Relaxed structures from a DFT study of interstitial F at the intrinsic stacking fault on (111) in Al (Fm-3m)

They can include metastable forms, forms that only their symmetry keeps from distorting, and reference structures, such as a clean host or a free molecule. Many lattices were held, and may come from another functional. Learned potentials proposed many of the starting structures, and made any amorphous part.

A periodic cell with the fault and a point defect at one site (132 Al and 1 F atoms), relaxed in r2SCAN:
133
Lattice="8.4618 -4.8854 0 0 9.7708 0 0 0 25.3872" pbc="T T T"
Al 8.459 -3.258 2.265
Al 4.233 -0.818 2.259
Al 7.051 -0.816 2.262
Al 2.823 1.628 2.265
Al 5.642 1.625 2.262
Al 8.461 1.625 2.262
Al 1.41 4.071 2.259
Al 4.231 4.07 2.262
Al 7.05 4.068 2.259
Al 2.821 6.511 2.262
Al 5.64 6.511 2.262
Al 1.41 8.951 2.265
Al 5.628 -1.624 4.548
Al 5.654 3.262 4.548
Al 1.41 5.682 4.548
Al 8.46 -1.629 4.56
Al 1.41 0.812 4.578
Al 4.233 0.812 4.56
Al 7.051 0.812 4.56
Al 2.822 3.256 4.56
Al 4.231 5.697 4.56
Al 7.049 5.698 4.56
Al -0.001 8.138 4.56
Al 2.821 8.138 4.56
Al 7.003 -2.417 6.822
Al 4.28 2.468 6.822
Al 1.41 7.269 6.822
Al 2.822 -0.003 6.884
Al 5.627 0.014 6.865
Al 8.454 -0.023 6.865
Al 1.41 2.441 6.884
Al 7.073 2.444 6.865
Al 2.828 4.863 6.865
Al 5.655 4.899 6.865
Al 8.46 4.882 6.884
Al 4.209 7.329 6.865
Al 8.249 -3.136 9.098
Al 3.034 1.749 9.098
Al 1.41 8.708 9.098
Al 4.202 -0.8 9.179
Al 6.988 -0.776 9.178
Al 8.457 1.551 9.178
Al 5.708 1.66 9.178
Al 1.41 4.036 9.179
Al 4.294 4.11 9.178
Al 7.08 4.085 9.179
Al 2.825 6.436 9.178
Al 5.574 6.545 9.178
F 1.41 0.812 9.776
Al 7.05 -4.068 11.509
Al 5.63 -1.624 11.507
Al 8.456 -1.633 11.509
Al 4.232 0.817 11.509
Al 7.051 0.812 11.505
Al 2.826 3.252 11.509
Al 5.652 3.261 11.507
Al 1.41 5.684 11.507
Al 4.231 5.697 11.505
Al 0.004 8.136 11.509
Al 2.816 8.136 11.509
Al 1.41 0.812 11.803
Al 4.234 -0.819 13.84
Al 7.051 -0.817 13.836
Al 5.641 1.626 13.836
Al 1.41 4.072 13.84
Al 4.231 4.068 13.836
Al 7.048 4.067 13.84
Al 0 6.511 13.836
Al 2.82 6.511 13.836
Al 5.641 6.512 13.836
Al 8.432 -3.243 13.919
Al 2.85 1.643 13.919
Al 1.41 8.92 13.919
Al 5.645 -1.633 16.154
Al 8.46 -1.616 16.174
Al 1.41 0.812 16.198
Al 4.244 0.805 16.174
Al 7.051 0.812 16.154
Al 8.449 3.246 16.174
Al 2.822 3.269 16.174
Al 5.637 3.252 16.154
Al 1.41 5.702 16.154
Al 4.231 5.697 16.154
Al 7.038 5.691 16.174
Al 2.833 8.131 16.174
Al 7.049 -2.444 18.456
Al 2.827 -0.006 18.463
Al 5.645 -0.005 18.459
Al 1.41 2.448 18.463
Al 4.233 2.442 18.456
Al 7.047 2.438 18.459
Al 0 4.887 18.459
Al 2.82 4.887 18.459
Al 5.637 4.88 18.459
Al 8.455 4.879 18.463
Al 1.41 7.323 18.456
Al 4.235 7.323 18.459
Al 8.458 -3.257 20.76
Al 4.233 -0.818 20.761
Al 7.051 -0.817 20.758
Al 2.824 1.628 20.76
Al 5.641 1.627 20.758
Al 1.41 4.071 20.761
Al 4.231 4.068 20.758
Al 7.049 4.067 20.761
Al 0.001 6.511 20.758
Al 2.82 6.511 20.758
Al 5.641 6.512 20.758
Al 1.41 8.95 20.76
Al 5.642 -1.632 23.054
Al 8.46 -1.63 23.055
Al 1.41 0.812 23.053
Al 4.232 0.813 23.055
Al 7.051 0.812 23.052
Al 2.822 3.255 23.055
Al 5.64 3.254 23.054
Al 1.41 5.698 23.054
Al 4.231 5.697 23.052
Al 7.05 5.698 23.055
Al 0 8.138 23.055
Al 2.82 8.138 23.055
Al 7.051 -2.445 25.352
Al 2.823 -0.004 25.351
Al 5.642 -0.003 25.351
Al 1.41 2.443 25.351
Al 4.231 2.44 25.352
Al 7.05 2.44 25.351
Al 0 4.884 25.351
Al 2.82 4.884 25.351
Al 5.64 4.882 25.351
Al 8.459 4.881 25.351
Al 1.41 7.326 25.352
Al 4.232 7.325 25.351

A periodic cell with the fault and a point defect at one site (132 Al and 1 F atoms), relaxed in r2SCAN:
133
Lattice="8.4618 -4.8854 0 0 9.7708 0 0 0 25.3872" pbc="T T T"
Al 8.456 -3.257 2.267
Al 4.232 -0.821 2.267
Al 7.046 -0.812 2.268
Al 2.82 1.627 2.269
Al 5.646 1.628 2.267
Al 1.406 4.074 2.267
Al 4.234 4.074 2.267
Al 7.056 4.073 2.268
Al 0 6.513 2.274
Al 2.82 6.507 2.268
Al 5.641 6.513 2.274
Al 1.408 8.95 2.267
Al 7.052 -4.071 4.572
Al 5.639 -1.629 4.572
Al 8.448 -1.622 4.553
Al 1.401 0.808 4.554
Al 4.239 0.808 4.554
Al 7.05 0.814 4.572
Al 2.82 3.266 4.554
Al 5.654 3.263 4.553
Al 1.409 5.697 4.572
Al 4.231 5.697 4.572
Al 0.001 8.142 4.572
Al 2.82 8.126 4.553
Al 2.82 -0.031 6.819
Al 1.384 2.457 6.819
Al 4.257 2.457 6.819
Al 7.049 -2.442 6.876
Al 5.641 -0.001 6.885
Al 8.459 0 6.876
Al 7.053 2.443 6.876
Al 2.82 4.884 6.885
Al 5.643 4.885 6.876
Al 1.41 7.324 6.876
Al 4.23 7.324 6.876
Al 0 9.77 6.885
Al 2.82 1.627 8.936
Al 1.416 -0.808 9.184
Al 4.224 -0.808 9.184
Al 7.058 -0.819 9.179
Al 0.009 1.629 9.184
Al 5.632 1.629 9.184
Al 1.413 4.061 9.184
Al 4.227 4.061 9.184
Al 7.044 4.066 9.179
Al 0 6.513 9.171
Al 2.82 6.52 9.179
Al 5.641 6.513 9.171
Al 5.717 -1.687 11.505
Al 2.82 -1.617 11.508
Al 1.143 0.659 11.508
Al 4.498 0.659 11.508
Al 7.138 0.776 11.505
Al 0.011 3.249 11.508
Al 5.629 3.249 11.508
Al 8.385 3.199 11.505
Al 2.82 3.564 11.508
Al 6.964 5.661 11.505
Al 1.399 5.793 11.505
Al 4.242 5.793 11.505
F 2.82 1.627 11.569
Al 1.415 -0.806 13.846
Al 4.225 -0.806 13.846
Al 7.056 -0.818 13.848
Al 0.01 1.627 13.846
Al 5.63 1.627 13.846
Al 1.415 4.061 13.846
Al 4.225 4.061 13.846
Al 7.046 4.067 13.848
Al 2.82 6.518 13.848
Al 0 6.513 13.851
Al 5.641 6.513 13.851
Al 2.82 1.627 14.13
Al 5.645 -1.631 16.164
Al 1.378 0.794 16.239
Al 4.263 0.794 16.239
Al 7.054 0.81 16.164
Al 0 3.256 16.158
Al 2.82 3.293 16.239
Al 5.641 3.256 16.158
Al 8.457 3.255 16.164
Al 1.411 5.703 16.164
Al 4.229 5.703 16.164
Al 7.048 5.695 16.164
Al 2.82 8.141 16.158
Al 4.232 -2.442 18.464
Al 7.051 -2.446 18.464
Al 2.82 -0.014 18.487
Al 5.659 -0.011 18.486
Al 1.399 2.448 18.487
Al 4.241 2.448 18.487
Al 7.051 2.439 18.464
Al 0.002 4.885 18.464
Al 2.82 4.905 18.486
Al 5.639 4.885 18.464
Al 8.444 4.874 18.486
Al 1.408 7.328 18.464
Al 8.456 -3.26 20.775
Al 4.235 -0.82 20.775
Al 7.057 -0.819 20.774
Al 2.82 1.627 20.773
Al 5.647 1.625 20.775
Al 1.409 4.076 20.775
Al 4.232 4.076 20.775
Al 7.045 4.066 20.774
Al 0 6.513 20.769
Al 2.82 6.52 20.774
Al 5.641 6.513 20.769
Al 1.405 8.951 20.775
Al 5.643 -1.63 23.066
Al 8.46 -1.629 23.069
Al 1.406 0.811 23.066
Al 4.234 0.811 23.066
Al 7.053 0.812 23.066
Al 2.82 3.26 23.066
Al 5.642 3.256 23.069
Al 8.459 3.255 23.066
Al 1.41 5.701 23.066
Al 4.23 5.701 23.066
Al 7.049 5.697 23.066
Al 2.82 8.14 23.069
Al 7.05 -2.443 25.362
Al 2.82 -0.005 25.36
Al 5.641 -0.002 25.358
Al 8.46 -0.001 25.362
Al 1.407 2.443 25.36
Al 4.234 2.443 25.36
Al 7.052 2.442 25.362
Al 2.82 4.885 25.358
Al 5.642 4.885 25.362
Al 8.461 4.884 25.358
Al 1.41 7.326 25.362
Al 4.23 7.326 25.362

A periodic cell with the fault and a point defect at one site (132 Al and 1 F atoms), relaxed in r2SCAN:
133
Lattice="8.4618 -4.8854 0 0 9.7708 0 0 0 25.3872" pbc="T T T"
Al 5.64 -3.254 2.271
Al 8.461 -3.25 2.272
Al 1.413 -0.813 2.272
Al 4.23 -0.812 2.271
Al 7.051 -0.811 2.271
Al 2.82 1.632 2.271
Al 5.64 1.632 2.271
Al 8.461 1.631 2.271
Al 1.409 4.075 2.271
Al 4.23 4.074 2.271
Al 7.048 4.073 2.272
Al 2.82 6.517 2.271
Al 7.048 -4.066 4.564
Al 2.821 -1.626 4.565
Al 5.639 -1.624 4.565
Al 8.461 -1.624 4.565
Al 1.412 0.819 4.564
Al 4.232 0.818 4.565
Al 7.05 0.815 4.565
Al 2.821 3.261 4.565
Al 5.639 3.259 4.565
Al 8.461 3.257 4.564
Al 1.41 5.701 4.565
Al 4.228 5.704 4.565
Al 8.461 -4.882 6.858
Al 4.226 -2.437 6.864
Al 7.046 -2.436 6.861
Al 2.825 0.005 6.861
Al 5.64 0.003 6.866
Al 8.461 -0.001 6.864
Al 1.414 2.449 6.861
Al 4.234 2.448 6.864
Al 7.05 2.44 6.861
Al 2.82 4.889 6.866
Al 5.635 4.891 6.861
Al 1.41 7.326 6.861
Al 8.461 -3.245 9.145
Al 1.417 -0.816 9.145
Al 7.043 4.07 9.145
Al 5.631 -3.248 9.152
Al 4.231 -0.809 9.159
Al 7.048 -0.811 9.159
Al 2.829 1.637 9.152
Al 5.642 1.63 9.159
Al 8.461 1.621 9.152
Al 1.412 4.074 9.159
Al 4.229 4.077 9.159
Al 2.818 6.515 9.159
Al 7.027 -4.055 11.423
Al 1.433 0.831 11.423
Al 8.461 3.233 11.423
Al 2.833 -1.633 11.464
Al 5.643 -1.622 11.476
Al 8.461 -1.609 11.464
Al 4.232 0.813 11.476
Al 7.046 0.818 11.476
Al 2.817 3.264 11.476
Al 5.627 3.252 11.464
Al 1.414 5.703 11.476
Al 4.228 5.699 11.476
Al 5.67 -3.271 13.831
Al 8.461 -2.994 13.818
Al 1.634 -0.941 13.818
Al 4.303 -0.841 13.827
Al 7.04 -0.733 13.827
Al 2.79 1.615 13.831
Al 5.578 1.584 13.827
Al 8.461 1.666 13.831
Al 6.826 3.944 13.818
Al 4.157 4.045 13.827
Al 1.42 4.152 13.827
Al 2.882 6.469 13.827
F 8.461 -4.882 13.871
Al 7.011 -4.045 16.227
Al 2.824 -1.628 16.173
Al 5.638 -1.618 16.167
Al 8.461 -1.621 16.173
Al 1.449 0.84 16.227
Al 4.237 0.816 16.167
Al 7.046 0.812 16.167
Al 8.461 3.215 16.227
Al 2.822 3.267 16.167
Al 5.636 3.258 16.173
Al 1.414 5.697 16.167
Al 4.223 5.701 16.167
Al 8.461 -4.882 18.493
Al 4.233 -2.442 18.468
Al 7.05 -2.428 18.478
Al 2.83 -0.002 18.478
Al 5.64 0.003 18.471
Al 8.461 0.007 18.468
Al 4.227 2.444 18.468
Al 7.041 2.44 18.478
Al 1.41 2.457 18.478
Al 2.82 4.889 18.471
Al 5.63 4.884 18.478
Al 1.419 7.325 18.478
Al 5.638 -3.252 20.772
Al 8.461 -3.246 20.777
Al 1.416 -0.815 20.777
Al 4.234 -0.813 20.777
Al 7.05 -0.807 20.777
Al 2.822 1.633 20.772
Al 5.637 1.629 20.777
Al 8.461 1.629 20.772
Al 1.41 4.079 20.777
Al 4.226 4.072 20.777
Al 7.044 4.07 20.777
Al 2.823 6.515 20.777
Al 7.047 -4.066 23.066
Al 2.822 -1.627 23.071
Al 5.641 -1.625 23.069
Al 8.461 -1.622 23.071
Al 1.413 0.82 23.066
Al 4.23 0.817 23.069
Al 7.05 0.818 23.069
Al 2.819 3.26 23.069
Al 5.638 3.259 23.071
Al 8.461 3.256 23.066
Al 1.41 5.703 23.069
Al 4.23 5.702 23.069
Al 8.461 -4.882 25.364
Al 4.23 -2.439 25.364
Al 7.051 -2.439 25.365
Al 2.82 0.002 25.365
Al 5.64 0.003 25.363
Al 8.461 0.003 25.364
Al 1.409 2.446 25.365
Al 4.23 2.446 25.364
Al 7.05 2.446 25.365
Al 2.82 4.889 25.363
Al 5.64 4.888 25.365
Al 1.41 7.332 25.365

A periodic cell with the fault and a point defect at one site (132 Al and 1 F atoms), relaxed in r2SCAN:
133
Lattice="8.4618 -4.8854 0 0 9.7708 0 0 0 25.3872" pbc="T T T"
Al 5.641 -3.256 2.294
Al 8.46 -3.253 2.294
Al 1.411 -0.814 2.294
Al 4.23 -0.814 2.291
Al 7.051 -0.811 2.291
Al 2.818 1.63 2.294
Al 5.638 1.631 2.291
Al 8.46 1.631 2.294
Al 1.408 4.074 2.291
Al 4.229 4.071 2.291
Al 7.048 4.071 2.294
Al 2.821 6.516 2.291
Al 7.048 -4.068 4.589
Al 2.819 -1.627 4.588
Al 5.639 -1.627 4.588
Al 8.46 -1.627 4.588
Al 1.411 0.817 4.589
Al 4.229 0.816 4.588
Al 7.05 0.816 4.588
Al 2.819 3.258 4.588
Al 5.639 3.258 4.588
Al 8.46 3.256 4.589
Al 1.409 5.701 4.588
Al 4.229 5.702 4.588
Al 8.46 -4.884 6.891
Al 4.231 -2.442 6.886
Al 7.049 -2.439 6.889
Al 2.822 0.001 6.889
Al 5.64 0.002 6.885
Al 8.46 0.003 6.886
Al 1.41 2.447 6.889
Al 4.228 2.444 6.886
Al 7.048 2.442 6.889
Al 2.819 4.887 6.885
Al 5.637 4.887 6.889
Al 1.41 7.327 6.889
Al 5.641 -3.256 9.18
Al 8.46 -3.254 9.187
Al 1.41 -0.813 9.187
Al 4.229 -0.814 9.176
Al 7.052 -0.812 9.176
Al 2.818 1.63 9.18
Al 5.638 1.631 9.176
Al 8.46 1.631 9.18
Al 1.407 4.073 9.176
Al 4.23 4.071 9.176
Al 7.049 4.072 9.187
Al 2.821 6.517 9.176
Al 7.047 -4.068 11.503
Al 2.818 -1.626 11.492
Al 5.639 -1.62 11.476
Al 8.46 -1.628 11.492
Al 1.412 0.817 11.503
Al 4.236 0.813 11.476
Al 7.044 0.811 11.476
Al 2.82 3.266 11.476
Al 5.641 3.259 11.492
Al 8.46 3.255 11.503
Al 1.415 5.697 11.476
Al 4.223 5.699 11.476
Al 8.46 -3.258 13.838
Al 5.589 -3.226 13.77
Al 1.406 -0.811 13.838
Al 4.215 -0.794 13.81
Al 7.041 -0.834 13.81
Al 5.663 1.633 13.81
Al 8.46 1.571 13.77
Al 2.87 1.66 13.77
Al 1.417 4.051 13.81
Al 4.244 4.091 13.81
Al 7.052 4.074 13.838
Al 2.796 6.519 13.81
Al 6.838 -3.947 16.053
Al 8.46 -1.661 16.141
Al 2.79 -1.61 16.141
Al 5.576 -1.585 16.14
Al 7.045 0.74 16.14
Al 4.298 0.85 16.14
Al 1.621 0.938 16.053
Al 8.46 3.014 16.053
Al 2.883 3.301 16.14
Al 5.669 3.276 16.141
Al 1.414 5.625 16.14
Al 4.161 5.735 16.14
F 8.46 -4.884 16.776
Al 4.211 -2.43 18.457
Al 7.037 -2.446 18.454
Al 2.821 0.015 18.454
Al 5.64 0.002 18.456
Al 8.46 -0.02 18.457
Al 1.422 2.439 18.454
Al 7.061 2.436 18.454
Al 4.248 2.455 18.457
Al 2.819 4.887 18.456
Al 5.638 4.901 18.454
Al 1.398 7.321 18.454
Al 8.46 -4.884 18.74
Al 5.631 -3.25 20.77
Al 8.46 -3.224 20.838
Al 1.436 -0.828 20.838
Al 4.227 -0.81 20.77
Al 7.049 -0.816 20.77
Al 2.828 1.635 20.77
Al 5.643 1.631 20.77
Al 8.46 1.62 20.77
Al 1.41 4.069 20.77
Al 4.232 4.075 20.77
Al 7.023 4.057 20.838
Al 2.816 6.517 20.77
Al 7.041 -4.064 23.098
Al 2.832 -1.634 23.095
Al 5.641 -1.625 23.076
Al 8.46 -1.612 23.095
Al 1.418 0.821 23.098
Al 4.23 0.814 23.076
Al 7.048 0.816 23.076
Al 8.46 3.248 23.098
Al 2.818 3.26 23.076
Al 5.627 3.251 23.095
Al 1.411 5.702 23.076
Al 4.229 5.699 23.076
Al 8.46 -4.884 25.384
Al 4.234 -2.444 25.383
Al 7.048 -2.436 25.383
Al 2.824 0.001 25.383
Al 5.64 0.002 25.382
Al 8.46 0.007 25.383
Al 1.411 2.449 25.383
Al 4.225 2.442 25.383
Al 7.047 2.441 25.383
Al 2.819 4.887 25.382
Al 5.635 4.886 25.383
Al 1.412 7.326 25.383

A periodic cell with the fault and a point defect at one site (132 Al and 1 F atoms), relaxed in r2SCAN:
133
Lattice="8.4618 -4.8854 0 0 9.7708 0 0 0 25.3872" pbc="T T T"
F 2.821 -0.001 1.702
Al 7.119 -0.848 2.294
Al 0.028 1.612 2.297
Al 5.615 1.612 2.297
Al 8.401 1.586 2.294
Al 6.986 4.038 2.294
Al 1.406 4.144 2.294
Al 4.237 4.144 2.294
Al 2.821 6.544 2.297
Al 5.703 6.472 2.294
Al 4.448 -0.94 2.377
Al 2.821 1.878 2.377
Al 1.194 8.831 2.377
Al 1.407 0.815 4.593
Al 4.235 0.815 4.593
Al 7.041 0.798 4.615
Al 0.02 3.254 4.615
Al 5.623 3.254 4.615
Al 1.403 5.716 4.615
Al 4.239 5.716 4.615
Al 7.063 5.683 4.615
Al 2.821 8.137 4.593
Al 5.69 -1.657 4.656
Al 8.414 3.228 4.656
Al 2.821 3.312 4.656
Al 7.065 -2.451 6.934
Al 2.821 -0.001 6.9
Al 5.645 -0.002 6.921
Al 1.41 2.445 6.921
Al 4.232 2.445 6.921
Al 7.039 2.434 6.934
Al 0.001 4.884 6.92
Al 2.821 4.899 6.934
Al 5.642 4.884 6.92
Al 8.46 4.883 6.921
Al 1.409 7.325 6.921
Al 4.234 7.325 6.921
Al 4.235 -0.817 9.21
Al 7.054 -0.814 9.216
Al -0.001 1.628 9.219
Al 2.821 1.631 9.21
Al 5.643 1.628 9.219
Al 1.409 4.071 9.216
Al 4.233 4.071 9.216
Al 7.051 4.071 9.216
Al 0.001 6.511 9.216
Al 2.821 6.511 9.219
Al 5.642 6.511 9.216
Al 1.408 8.954 9.21
Al 5.644 -1.63 11.519
Al 1.408 0.815 11.522
Al 4.234 0.815 11.522
Al 7.053 0.813 11.522
Al 0.001 3.257 11.522
Al 2.821 3.258 11.519
Al 5.642 3.257 11.522
Al 8.461 3.255 11.519
Al 1.41 5.698 11.522
Al 4.232 5.698 11.522
Al 7.052 5.698 11.522
Al 2.821 8.139 11.522
Al 5.643 -3.258 13.838
Al 4.234 -0.817 13.838
Al 7.053 -0.816 13.838
Al 0 1.628 13.838
Al 2.821 1.631 13.838
Al 5.642 1.628 13.838
Al 1.411 4.071 13.838
Al 4.231 4.071 13.838
Al 7.052 4.069 13.838
Al 0 6.513 13.838
Al 2.821 6.513 13.838
Al 1.408 8.954 13.838
Al 7.052 -4.071 16.144
Al 5.641 -1.629 16.141
Al 1.409 0.815 16.142
Al 4.234 0.815 16.142
Al 7.052 0.815 16.144
Al -0.001 3.255 16.144
Al 2.821 3.255 16.141
Al 5.643 3.255 16.144
Al 1.412 5.698 16.144
Al 4.23 5.698 16.144
Al 0.001 8.142 16.141
Al 2.821 8.139 16.142
Al 7.048 -2.441 18.435
Al 2.821 -0.001 18.434
Al 5.647 0 18.434
Al 1.407 2.446 18.434
Al 4.235 2.446 18.434
Al 7.056 2.444 18.435
Al 0.001 4.884 18.436
Al 2.821 4.88 18.435
Al 5.642 4.884 18.436
Al 8.457 4.886 18.434
Al 1.409 7.322 18.434
Al 4.233 7.322 18.434
Al 8.451 -3.251 20.725
Al 4.241 -0.821 20.722
Al 7.053 -0.814 20.745
Al 2.821 1.638 20.722
Al 5.654 1.634 20.725
Al 1.41 4.071 20.745
Al 4.233 4.071 20.745
Al 7.051 4.071 20.745
Al 0.001 6.512 20.745
Al 2.821 6.499 20.725
Al 5.642 6.512 20.745
Al 1.402 8.95 20.722
Al 5.651 -1.635 23.049
Al 1.385 0.828 22.982
Al 4.257 0.828 22.982
Al 7.049 0.811 23.049
Al 0.004 3.255 23.049
Al 2.821 3.267 23.049
Al 5.638 3.255 23.049
Al 8.453 3.251 23.049
Al 1.41 5.702 23.049
Al 4.232 5.702 23.049
Al 7.055 5.696 23.049
Al 2.821 8.112 22.982
Al 2.821 -0.001 25.088
Al 7.071 -2.455 25.358
Al 4.242 -2.438 25.363
Al 5.642 -0.013 25.363
Al 1.421 2.448 25.363
Al 4.221 2.448 25.363
Al 7.033 2.431 25.358
Al 0.001 4.884 25.362
Al 2.821 4.906 25.358
Al 5.642 4.884 25.362
Al 1.401 7.333 25.363
Al 0.001 9.758 25.363
